Relaxed point defects in Ag2ZnSnS4 (I-4)

Each is one defect in a periodic cell, named by the atoms that it adds and removes. Nearby atoms may have rearranged, and its site needn't be the most stable one. Unless it was free, the lattice is the bulk crystal's, which may come from another functional.

Zn in place of one S atom (Ag12S23Sn6Zn7, charge +1, atomic moments summing to 0.7 μB), relaxed in r2SCAN:
48
Lattice="2.9078 -8.7236 -5.4352 2.9078 8.7236 -5.4352 8.7236 -2.9078 5.4352" pbc="T T T"
Ag 5.833 -2.933 -8.119
Ag 5.809 2.933 -8.125
S 4.361 1.286 -6.761
S 4.347 -4.475 -6.725
S 7.329 -1.36 -6.727
Zn 5.526 -0.405 -5.796
Zn 5.765 -5.817 -5.454
Ag 2.913 2.965 -5.403
Zn 5.763 5.804 -5.411
Ag 8.712 -3.018 -5.336
S 10.339 -1.461 -4.164
Zn 7.745 1.331 -4.205
S 4.458 -7.233 -4.107
S 7.064 -4.417 -4.087
S 12.955 -4.415 -4.095
S 4.5 4.4 -4.092
S 4.456 -1.37 -4.05
Sn 5.797 -8.733 -2.788
Sn 5.889 2.814 -2.805
Ag 8.709 -5.804 -2.683
Sn 5.801 -2.895 -2.723
Sn 11.608 -2.947 -2.745
Ag 2.832 0.136 -2.637
Ag 8.654 5.82 -2.642
Ag 8.994 -0.182 -2.504
S 7.328 -7.497 -1.362
S 10.164 -10.04 -1.334
S 4.334 -4.208 -1.284
S 10.101 -4.174 -1.302
S 1.499 -1.6 -1.342
S 7.25 -1.537 -1.323
S 4.307 1.662 -1.303
S 10.126 1.665 -1.307
S 7.256 4.224 -1.302
Ag 6.118 -5.664 -0.282
Zn 8.772 -8.756 -0.009
Ag 11.583 -5.778 0.031
Zn 8.686 -2.844 0.007
Ag 5.749 0.064 0.011
Zn 8.664 2.962 0.012
Ag 11.629 5.785 -0.004
S 10.01 -7.308 1.329
S 4.206 -1.499 1.298
S 10.007 -1.429 1.296
S 7.387 1.506 1.318
S 7.403 -4.276 1.352
Sn 8.726 -5.794 2.707
Sn 8.703 0.039 2.713
